Relaxed surfaces of Nb3Pd (Pm-3n)

Miller indices refer to the conventional cell with roughly a = 5.2 Å. A slab's termination, or an adsorbate's site, needn't be the most stable one. Unless it was free, the lattice is the bulk crystal's, which may come from another functional.

A (100) slab (18 Nb and 6 Pd atoms), relaxed in r2SCAN with the first 8 atoms held:
24
Lattice="5.1742 0 0 0 5.1742 0 0 0 29.0092" pbc="T T F"
Nb 0 2.587 12.564
Pd 0 0 13.858
Nb 2.587 1.294 13.858
Nb 2.587 3.881 13.858
Nb 0 2.587 15.151
Nb 1.294 0 16.445
Nb 3.881 0 16.445
Pd 2.587 2.587 16.445
Nb 0 2.587 7.538
Pd 0 0 8.559
Nb 2.587 1.339 8.759
Nb 2.587 3.836 8.759
Nb 0 2.587 9.968
Nb 1.302 0 11.23
Nb 3.873 0 11.23
Pd 2.587 2.587 11.332
Nb 0 2.587 17.756
Pd 0 0 18.981
Nb 2.587 1.281 19.004
Nb 2.587 3.893 19.004
Nb 0 2.587 20.489
Nb 1.242 0 21.457
Nb 3.933 0 21.457
Pd 2.587 2.587 21.474

A (100) slab (36 Nb and 12 Pd atoms), relaxed in r2SCAN:
48
Lattice="7.3175 0 0 0 7.3175 0 0 0 30.3027" pbc="T T F"
Nb 1.829 1.829 7.604
Pd 0.095 0.095 8.732
Pd 3.564 3.564 8.732
Nb 4.616 0.827 8.773
Nb 6.36 2.832 8.773
Nb 0.827 4.616 8.773
Nb 2.832 6.36 8.773
Nb 5.488 5.488 9.827
Nb 1.829 1.829 10.017
Pd 3.618 0.041 11.306
Nb 6.353 0.879 11.263
Nb 4.623 2.78 11.263
Pd 0.041 3.618 11.306
Nb 2.78 4.623 11.263
Nb 0.879 6.353 11.263
Nb 5.488 5.488 12.549
Nb 1.829 1.829 12.574
Pd 0.004 0.004 13.853
Nb 4.574 0.914 13.861
Nb 6.402 2.745 13.861
Pd 3.655 3.655 13.853
Nb 0.914 4.574 13.861
Nb 2.745 6.402 13.861
Nb 5.488 5.488 15.1
Nb 1.829 1.829 15.203
Nb 6.404 0.916 16.442
Nb 4.572 2.743 16.442
Pd 7.314 3.663 16.449
Nb 2.743 4.572 16.442
Nb 0.916 6.404 16.442
Pd 3.663 7.314 16.449
Nb 5.488 5.488 17.729
Nb 1.829 1.829 17.753
Nb 4.538 0.964 19.04
Nb 6.438 2.694 19.04
Pd 3.7 3.7 18.997
Nb 0.964 4.538 19.04
Nb 2.694 6.438 19.04
Pd 7.277 7.277 18.997
Nb 5.488 5.488 20.286
Nb 1.829 1.829 20.476
Nb 6.491 0.958 21.53
Nb 4.485 2.701 21.53
Nb 2.701 4.485 21.53
Nb 0.958 6.491 21.53
Pd 7.222 3.754 21.57
Pd 3.754 7.222 21.57
Nb 5.488 5.488 22.698

A (111) slab (48 Nb and 16 Pd atoms), relaxed in r2SCAN:
64
Lattice="7.3175 0 0 0 12.6743 0 0 0 26.7294" pbc="T T F"
Pd 7.311 12.671 7.74
Nb 3.018 0.516 8.316
Nb 5.367 2.318 8.316
Nb 2.619 3.389 8.328
Nb 6.708 6.924 8.332
Nb 1.617 8.723 8.323
Nb 6.276 9.823 8.314
Pd 7.302 4.254 8.867
Pd 3.671 10.527 8.878
Nb 4.499 4.697 9.622
Nb 1.826 6.427 9.614
Nb 4.644 7.879 9.615
Nb 5.44 0.081 9.653
Nb 1.019 1.578 9.65
Nb 0.863 11.015 9.65
Pd 3.678 2.105 10.571
Pd 7.298 8.458 10.588
Nb 6.392 2.665 11.077
Nb 1.835 4.224 11.06
Nb 6.412 5.817 11.06
Nb 2.734 8.968 11.071
Nb 5.473 10.538 11.087
Nb 2.762 12.142 11.088
Pd 3.666 6.339 11.893
Pd 7.309 12.671 11.877
Nb 4.589 0.484 12.645
Nb 1.789 2.12 12.619
Nb 4.595 3.737 12.62
Nb 0.94 6.828 12.612
Nb 5.434 8.446 12.632
Nb 0.944 10.072 12.633
Pd 0.005 4.234 13.356
Pd 3.654 10.552 13.374
Nb 6.387 1.629 14.085
Nb 2.715 4.714 14.097
Nb 5.542 6.34 14.097
Nb 2.719 7.959 14.118
Nb 6.381 11.05 14.11
Nb 1.87 12.667 14.11
Pd 7.31 8.448 14.836
Pd 3.668 2.116 14.852
Nb 0.897 2.644 15.641
Nb 5.503 4.249 15.642
Nb 0.925 5.818 15.659
Nb 4.564 8.97 15.669
Nb 1.824 10.563 15.669
Nb 4.584 12.122 15.652
Pd 3.678 6.329 16.141
Pd 7.298 0.008 16.158
Nb 2.64 0.535 17.079
Nb 5.536 2.032 17.076
Nb 2.795 3.771 17.079
Nb 6.332 6.908 17.115
Nb 1.833 8.359 17.115
Nb 6.477 10.09 17.108
Pd 7.306 4.26 17.851
Pd 3.674 10.533 17.862
Nb 0.641 1.596 18.413
Nb 4.7 4.964 18.416
Nb 2.041 6.063 18.407
Nb 4.268 7.863 18.398
Nb 1.04 11.398 18.401
Nb 5.609 12.469 18.414
Pd 3.665 2.116 18.99

A (211) slab (30 Nb and 10 Pd atoms), relaxed in r2SCAN:
40
Lattice="7.3175 0 0 0 8.9621 0 0 0 24.2857" pbc="T T F"
Nb 2.614 3.925 7.651
Nb 4.704 8.406 7.651
Nb 1.971 0.579 7.987
Nb 5.347 5.06 7.987
Pd 7.268 2.895 8.062
Pd 0.05 7.376 8.062
Nb 4.407 2.254 8.469
Nb 2.911 6.735 8.469
Nb 6.372 0.732 9.475
Nb 0.945 5.213 9.475
Nb 1.86 2.193 10.008
Nb 5.458 6.674 10.008
Pd 3.657 4.46 10.166
Pd 3.66 8.941 10.166
Nb 6.37 3.76 10.543
Nb 0.947 8.241 10.543
Nb 4.582 2.212 11.576
Nb 2.735 6.693 11.576
Pd 0 1.494 12.143
Nb 1.751 3.734 12.143
Pd 0 5.975 12.143
Nb 5.566 8.215 12.143
Nb 2.735 0.775 12.71
Nb 4.582 5.256 12.71
Nb 6.37 3.708 13.743
Nb 0.947 8.189 13.743
Pd 3.657 3.009 14.12
Pd 3.66 7.49 14.12
Nb 5.458 0.794 14.278
Nb 1.86 5.275 14.278
Nb 0.945 2.255 14.811
Nb 6.372 6.736 14.811
Nb 2.911 0.733 15.817
Nb 4.407 5.214 15.817
Pd 0.05 0.093 16.224
Pd 7.268 4.574 16.224
Nb 5.347 2.408 16.299
Nb 1.971 6.889 16.299
Nb 2.614 3.543 16.635
Nb 4.704 8.024 16.635

A (210) slab (60 Nb and 20 Pd atoms), relaxed in r2SCAN:
80
Lattice="5.1742 0 0 0 23.1399 0 0 0 26.35" pbc="T T F"
Pd 0 23.066 7.583
Nb 0 4.674 8.2
Nb 0 16.245 8.233
Nb 2.587 0.44 8.545
Pd 2.587 3.395 8.601
Nb 2.587 11.976 8.599
Pd 2.587 14.932 8.594
Nb 2.587 6.299 8.686
Nb 2.587 17.848 8.678
Nb 1.349 20.822 8.739
Nb 3.826 20.822 8.739
Nb 1.355 9.293 8.754
Nb 3.819 9.293 8.754
Nb 0 2.375 9.117
Nb 0 13.924 9.125
Pd 0 7.015 9.585
Pd 0 18.577 9.599
Nb 0 11.567 10.155
Nb 0 0.037 10.279
Nb 2.587 1.654 10.811
Nb 1.292 4.66 10.84
Nb 3.882 4.66 10.84
Nb 2.587 13.212 10.82
Nb 1.292 16.205 10.85
Nb 3.882 16.205 10.85
Nb 2.587 7.528 10.885
Nb 2.587 19.079 10.882
Pd 2.587 10.415 11.003
Pd 2.587 21.977 10.959
Nb 0 9.264 11.484
Nb 0 20.829 11.48
Pd 0 2.331 11.976
Pd 0 13.856 11.972
Nb 0 6.92 12.546
Nb 0 18.493 12.555
Nb 2.587 2.929 13.085
Nb 2.587 14.488 13.109
Nb 1.287 -0.001 13.171
Nb 3.888 -0.001 13.171
Pd 2.587 5.785 13.175
Nb 1.287 11.571 13.179
Nb 3.888 11.571 13.179
Pd 2.587 17.355 13.175
Nb 2.587 20.222 13.241
Nb 2.587 8.64 13.265
Nb 0 4.65 13.804
Nb 0 16.216 13.795
Pd 0 9.239 14.374
Pd 0 20.854 14.378
Nb 0 2.306 14.866
Nb 0 13.881 14.87
Pd 2.587 1.154 15.347
Pd 2.587 12.733 15.391
Nb 2.587 4.042 15.465
Nb 1.292 6.91 15.51
Nb 3.882 6.91 15.51
Nb 2.587 9.916 15.539
Nb 2.587 15.63 15.468
Nb 1.292 18.505 15.5
Nb 3.882 18.505 15.5
Nb 2.587 21.498 15.53
Nb 0 11.533 16.071
Nb 0 0.003 16.195
Pd 0 4.555 16.765
Pd 0 16.133 16.751
Nb 0 9.195 17.233
Nb 0 20.786 17.225
Nb 1.355 2.277 17.596
Nb 3.819 2.277 17.596
Nb 1.349 13.888 17.611
Nb 3.826 13.888 17.611
Nb 2.587 5.271 17.664
Pd 2.587 8.175 17.748
Nb 2.587 16.862 17.672
Nb 2.587 11.13 17.805
Pd 2.587 19.778 17.756
Nb 2.587 22.734 17.751
Nb 0 6.896 18.15
Nb 0 18.465 18.117
Pd 0 11.643 18.766

A (110) slab (18 Nb and 6 Pd atoms), relaxed in r2SCAN with the first 8 atoms held:
24
Lattice="5.1742 0 0 0 7.3175 0 0 0 24.8416" pbc="T T F"
Pd 0 0 11.049
Pd 2.587 3.659 11.049
Nb 2.587 0.915 11.963
Nb 0 2.744 11.963
Nb 1.294 5.488 12.878
Nb 3.881 5.488 12.878
Nb 0 0.915 13.793
Nb 2.587 2.744 13.793
Pd 0 3.793 7.593
Pd 2.587 7.183 7.593
Nb 2.587 4.397 8.36
Nb 0 6.58 8.36
Nb 1.294 1.829 9.243
Nb 3.881 1.829 9.243
Nb 0 4.656 10.134
Nb 2.587 6.32 10.134
Pd 0 3.712 14.606
Pd 2.587 7.264 14.606
Nb 2.587 4.578 15.759
Nb 0 6.398 15.759
Nb 1.294 1.829 16.44
Nb 3.881 1.829 16.44
Nb 0 4.287 17.201
Nb 2.587 6.689 17.201

A (321) slab (48 Nb and 16 Pd atoms), relaxed in r2SCAN:
64
Lattice="8.9621 0 0 2.9874 11.1777 0 0 0 25.1516" pbc="T T F"
Nb 3.475 8.881 7.634
Pd 10.221 10.455 7.847
Nb 8.429 1.812 7.925
Nb 5.325 6.072 7.858
Nb 9.889 7.593 7.979
Pd 5.88 10.425 7.987
Nb 5.142 1.071 8.105
Nb 3.842 3.768 8.193
Nb 9.63 4.384 8.748
Nb 2.278 1.89 8.838
Nb 6.744 3.474 9.035
Pd 2.906 6.273 8.974
Pd 7.639 6.382 9.066
Nb 8.192 9.154 9.137
Nb 5.141 8.16 9.473
Nb 3.665 11.051 9.501
Nb 6.665 0.671 10.151
Nb 11.181 8.951 10.189
Nb 5.265 5.174 10.447
Nb 6.788 10.773 10.528
Pd 4.458 2.399 10.571
Pd 8.95 2.415 10.617
Nb 2.224 4.197 10.819
Nb 9.748 6.931 10.894
Nb 8.181 4.986 11.502
Nb 6.723 7.758 11.517
Nb 3.708 6.819 11.827
Nb 2.224 1.206 11.871
Pd 4.513 9.625 11.86
Pd 8.959 9.56 11.862
Nb 8.216 0.138 12.236
Nb 6.712 2.991 12.186
Nb 3.734 3.854 12.916
Nb 5.238 1.001 12.965
Nb 0.764 2.786 13.281
Pd 10.424 5.544 13.291
Pd 5.977 5.61 13.29
Nb 2.267 8.351 13.325
Nb 8.214 7.412 13.635
Nb 6.756 10.184 13.649
Nb 5.188 8.239 14.257
Nb 3.751 10.973 14.332
Pd 2.999 1.577 14.535
Pd 7.492 1.593 14.581
Nb 8.149 4.397 14.624
Nb 9.672 9.996 14.705
Nb 5.285 3.321 15.001
Nb 3.756 6.219 14.962
Nb 2.309 4.119 15.651
Nb 9.796 7.01 15.679
Nb 6.745 6.015 16.014
Nb 5.205 0.518 16.116
Pd 7.297 8.788 16.085
Pd 3.069 8.896 16.177
Nb 0.709 2.102 16.313
Nb 5.306 10.786 16.403
Nb 8.108 0.224 16.959
Nb 6.808 2.921 17.047
Nb 3.521 2.18 17.226
Pd 9.057 4.745 17.165
Nb 5.048 7.576 17.173
Pd 4.716 4.715 17.305
Nb 9.612 9.098 17.294
Nb 2.499 6.289 17.517

A (221) slab (72 Nb and 24 Pd atoms), relaxed in r2SCAN:
96
Lattice="11.57 0 0 -4.628 13.884 0 0 0 25.1285" pbc="T T F"
Nb 6.408 2.743 7.556
Nb 0.457 2.733 7.738
Pd 9.221 3.09 7.657
Nb 5.547 0.13 8.055
Nb 3.669 2.256 8.31
Nb 7.983 5.669 8.311
Nb 3.183 6.804 8.29
Pd 1.374 0.348 8.414
Pd -1.21 7.327 8.468
Nb 0.881 9.208 8.499
Nb 5.828 12.835 8.47
Nb 8.022 0.701 8.787
Nb 5.74 7.65 8.827
Nb 5.328 4.585 9.049
Pd 2.264 4.478 9.07
Nb -0.505 4.588 9.124
Pd 0.134 11.649 9.11
Nb 3.108 11.613 9.101
Nb -2.688 11.49 9.207
Nb 8.029 8.419 9.544
Nb 10.411 1.472 9.634
Pd 3.456 9.03 9.799
Nb 5.853 10.682 9.911
Nb 3.525 0.267 10.027
Nb 8.063 3.707 9.982
Nb 1.168 7.179 9.977
Pd 5.817 1.983 10.168
Nb -1.22 9.333 10.436
Nb 1.17 2.265 10.515
Nb -1.755 6.088 10.821
Nb 4.056 6.174 10.77
Nb -4.027 13.027 10.848
Nb 1.796 13.141 10.822
Pd 6.949 6.147 10.903
Pd 4.633 13.097 10.951
Nb 3.486 3.131 11.268
Nb 1.161 10.046 11.27
Nb 5.75 8.694 11.589
Nb -1.149 12.135 11.639
Nb 8.167 1.708 11.7
Pd -1.139 3.455 11.677
Nb 1.169 5.225 11.699
Pd 8.038 10.389 11.728
Nb 5.771 3.91 12.141
Nb 3.501 10.808 12.092
Pd -0.071 7.741 12.513
Nb 8.634 7.743 12.524
Nb 2.852 7.795 12.509
Pd 2.385 0.743 12.615
Nb 5.25 0.742 12.605
Nb 11.032 0.69 12.62
Nb 8.112 4.574 12.988
Nb 5.755 11.561 13.036
Nb 1.145 3.26 13.429
Nb 5.717 6.776 13.429
Pd 1.218 11.979 13.401
Pd 3.453 5.03 13.451
Nb -1.165 10.233 13.489
Nb 3.506 13.675 13.539
Nb -1.172 5.354 13.861
Nb -3.475 12.322 13.858
Pd 6.935 2.338 14.225
Pd 4.623 9.271 14.177
Nb 4.069 2.397 14.308
Nb 7.46 9.228 14.307
Nb 1.713 9.341 14.28
Nb 9.828 2.31 14.359
Nb 1.144 6.219 14.614
Nb -1.094 13.036 14.692
Pd 8.067 6.502 14.96
Nb 5.821 4.778 15.146
Nb -1.211 8.218 15.101
Nb 1.146 1.306 15.151
Nb 3.403 11.687 15.217
Pd 5.8 13.339 15.329
Nb 3.473 7.013 15.495
Nb 5.855 0.065 15.584
Nb 0.374 10.879 15.921
Nb 2.819 3.897 16.004
Pd -2.448 10.72 16.018
Nb 6.148 10.756 16.028
Nb 8.556 3.9 16.08
Pd 0.05 4.007 16.058
Nb 8.144 0.835 16.301
Nb 5.862 7.783 16.342
Nb -3.195 13.16 16.629
Pd 3.524 1.158 16.66
Pd 0.94 8.136 16.715
Nb 3.428 9.534 16.659
Nb 10.701 1.681 16.839
Nb 5.901 2.816 16.817
Nb -1.355 6.229 16.819
Nb 8.337 8.355 17.073
Nb 1.857 5.751 17.391
Pd 4.663 5.394 17.472
Nb 7.476 5.741 17.573

A (310) slab (84 Nb and 28 Pd atoms), relaxed in r2SCAN:
112
Lattice="5.1742 0 0 0 32.7248 0 0 0 26.2337" pbc="T T F"
Nb 1.374 30.236 7.736
Nb 3.8 30.236 7.736
Nb 2.587 0.173 7.892
Nb 2.587 16.752 7.895
Nb 0 4.443 8.083
Nb 0 20.952 8.119
Pd 2.587 19.576 8.219
Pd 2.587 3.077 8.267
Pd 0 11.291 8.33
Pd 0 27.833 8.448
Nb 0 18.466 8.587
Nb 0 2.027 8.66
Nb 2.587 5.97 8.716
Nb 2.587 22.491 8.741
Nb 1.348 8.919 9.14
Nb 3.826 8.919 9.14
Nb 2.587 11.736 9.307
Nb 1.327 25.445 9.259
Nb 3.847 25.445 9.259
Nb 0 16.086 9.373
Nb 0 32.308 9.413
Nb 2.587 28.168 9.476
Pd 2.587 14.678 9.634
Pd 0 6.585 9.711
Pd 0 23.088 9.791
Pd 2.587 31.038 10.088
Nb 0 13.534 10.152
Nb 2.587 17.585 10.177
Nb 2.587 1.104 10.273
Nb 0 29.856 10.392
Nb 1.287 20.526 10.635
Nb 3.887 20.526 10.635
Nb 1.292 4.072 10.666
Nb 3.882 4.072 10.666
Nb 2.587 6.92 11.049
Nb 0 11.067 10.988
Nb 2.587 23.35 11.089
Nb 0 27.408 11.213
Pd 0 18.079 11.412
Pd 0 1.616 11.487
Pd 2.587 9.802 11.483
Nb 2.587 12.625 11.732
Pd 2.587 26.188 11.687
Nb 0 8.587 11.853
Nb 0 24.995 12.042
Nb 1.284 15.53 12.116
Nb 3.89 15.53 12.116
Nb 2.587 29.003 12.086
Nb 1.288 31.913 12.396
Nb 3.886 31.913 12.396
Nb 0 6.108 12.634
Nb 2.587 18.463 12.63
Nb 2.587 2.082 12.703
Nb 0 22.489 12.662
Pd 0 13.085 12.99
Pd 2.587 4.909 13.117
Pd 2.587 21.271 13.117
Pd 0 29.458 13.244
Nb 2.587 7.736 13.531
Nb 0 3.709 13.6
Nb 0 20.053 13.571
Nb 2.587 24.079 13.604
Nb 1.288 10.629 13.838
Nb 3.886 10.629 13.838
Nb 2.587 13.54 14.147
Nb 1.284 27.013 14.118
Nb 3.89 27.013 14.118
Nb 0 17.547 14.191
Nb 0 1.23 14.381
Pd 2.587 16.354 14.547
Nb 2.587 29.917 14.502
Pd 0 8.202 14.746
Pd 2.587 0.016 14.751
Pd 0 24.463 14.822
Nb 0 15.134 15.02
Nb 2.587 19.193 15.144
Nb 2.587 2.898 15.185
Nb 0 31.476 15.245
Nb 1.292 5.745 15.567
Nb 3.882 5.745 15.567
Nb 1.287 22.016 15.599
Nb 3.887 22.016 15.599
Nb 0 12.686 15.842
Nb 2.587 8.714 15.961
Pd 2.587 11.504 16.146
Nb 2.587 24.957 16.057
Nb 0 29.008 16.081
Pd 0 19.454 16.443
Pd 0 3.233 16.523
Pd 2.587 27.865 16.599
Nb 0 10.234 16.821
Nb 2.587 14.374 16.758
Nb 0 26.456 16.86
Nb 2.587 30.807 16.926
Nb 1.327 17.097 16.975
Nb 3.847 17.097 16.975
Nb 1.348 0.899 17.094
Nb 3.826 0.899 17.094
Nb 2.587 3.847 17.517
Nb 2.587 20.051 17.493
Nb 0 7.791 17.574
Nb 0 24.076 17.646
Pd 0 14.709 17.786
Pd 0 31.252 17.903
Pd 2.587 6.741 17.966
Pd 2.587 22.966 18.015
Nb 0 21.59 18.115
Nb 0 5.375 18.151
Nb 2.587 9.644 18.341
Nb 2.587 25.79 18.339
Nb 1.374 12.306 18.497
Nb 3.8 12.306 18.497
